Relaxed crystal structures

BaLaN4 (C2), relaxed in r2SCAN:
{"group": "C2", "cell": {"a": 6.855, "b": 4.218, "c": 6.978, "beta": 103.98}, "sites": [["Ba", "2a", 0, 0, 0], ["La", "2b", 0, 0.4085, 0.5], ["N", "4c", 0.1952, 0.8366, 0.6809], ["N", "4c", 0.2058, 0.561, 0.2257]]}

BaMo3N6 (P-62m), relaxed in r2SCAN:
{"group": "P-62m", "cell": {"a": 5.062, "c": 6.668}, "sites": [["Ba", "1a", 0, 0, 0], ["Mo", "3g", 0.6625, 0, 0.5], ["N", "6i", 0.3318, 0, 0.3234]]}

BaMo4N5 (P4/mmm), relaxed in r2SCAN:
{"group": "P4/mmm", "cell": {"a": 4.087, "c": 8.046}, "sites": [["Ba", "1a", 0, 0, 0], ["Mo", "2h", 0.5, 0.5, 0.2586], ["Mo", "2e", 0, 0.5, 0.5], ["N", "4i", 0, 0.5, 0.2437], ["N", "1b", 0, 0, 0.5]]}

BaLaRe2N6 (P4/mmm), relaxed in r2SCAN:
{"group": "P4/mmm", "cell": {"a": 3.977, "c": 7.925}, "sites": [["Ba", "1a", 0, 0, 0], ["La", "1b", 0, 0, 0.5], ["Re", "2h", 0.5, 0.5, 0.2522], ["N", "1c", 0.5, 0.5, 0], ["N", "1d", 0.5, 0.5, 0.5], ["N", "4i", 0, 0.5, 0.2597]]}

BaN2 (C2/c), relaxed in r2SCAN:
{"group": "C2/c", "cell": {"a": 7.164, "b": 4.405, "c": 7.322, "beta": 105.21}, "sites": [["Ba", "4e", 0, 0.1993, 0.25], ["N", "8f", 0.2967, 0.1449, 0.0454]]}

BaTiNb2N4 (P4/nmm), relaxed in r2SCAN:
{"group": "P4/nmm", "origin": 2, "cell": {"a": 4.191, "c": 12.845}, "sites": [["Ba", "2c", 0.25, 0.25, 0.9087], ["Ti", "2b", 0.75, 0.25, 0.5], ["Nb", "2c", 0.25, 0.25, 0.276], ["Nb", "2c", 0.25, 0.25, 0.6577], ["N", "2c", 0.25, 0.25, 0.1314], ["N", "2c", 0.25, 0.25, 0.4947], ["N", "4f", 0.75, 0.25, 0.3284]]}

LiBaN2 (Amm2), relaxed in r2SCAN:
{"group": "Amm2", "cell": {"a": 4.251, "b": 4.587, "c": 6.599}, "sites": [["Ba", "2a", 0, 0, 0], ["Li", "2b", 0.5, 0, 0.6107], ["N", "4e", 0.5, 0.1409, 0.2931]]}

BaRe3N6 (P-62m), relaxed in r2SCAN:
{"group": "P-62m", "cell": {"a": 4.896, "c": 6.808}, "sites": [["Ba", "1a", 0, 0, 0], ["Re", "3g", 0.6663, 0, 0.5], ["N", "6i", 0.3344, 0, 0.321]]}

BaWRe2N6 (Amm2), relaxed in r2SCAN:
{"group": "Amm2", "cell": {"a": 6.756, "b": 8.579, "c": 4.958}, "sites": [["Ba", "2a", 0, 0, 0], ["W", "2b", 0.5, 0, 0.6617], ["Re", "4e", 0.5, 0.3328, 0.6641], ["N", "4c", 0.3219, 0, 0.3265], ["N", "8f", 0.322, 0.169, 0.8323]]}

BaTc3N6 (P-62m), relaxed in r2SCAN:
{"group": "P-62m", "cell": {"a": 4.868, "c": 6.773}, "sites": [["Ba", "1a", 0, 0, 0], ["Tc", "3g", 0.6664, 0, 0.5], ["N", "6i", 0.3349, 0, 0.3208]]}

BaThN4 (C2), relaxed in PBEsol:
{"group": "C2", "cell": {"a": 6.657, "b": 4.125, "c": 6.758, "beta": 103.81}, "sites": [["Ba", "2a", 0, 0, 0], ["Th", "2b", 0, 0.3972, 0.5], ["N", "4c", 0.1899, 0.8222, 0.6699], ["N", "4c", 0.2114, 0.5724, 0.2394]]}

BaLa2N6 (I4/mmm), relaxed in r2SCAN:
{"group": "I4/mmm", "cell": {"a": 3.838, "c": 19.135}, "sites": [["Ba", "2a", 0, 0, 0], ["La", "4e", 0, 0, 0.3317], ["N", "4e", 0, 0, 0.1377], ["N", "4e", 0, 0, 0.2055], ["N", "4e", 0, 0, 0.4672]]}

BaW2ReN6 (Amm2), relaxed in r2SCAN:
{"group": "Amm2", "cell": {"a": 6.73, "b": 8.694, "c": 5.008}, "sites": [["Ba", "2a", 0, 0, 0], ["Re", "2b", 0.5, 0, 0.6701], ["W", "4e", 0.5, 0.331, 0.6791], ["N", "4c", 0.3224, 0, 0.3411], ["N", "8f", 0.3229, 0.1629, 0.8397]]}
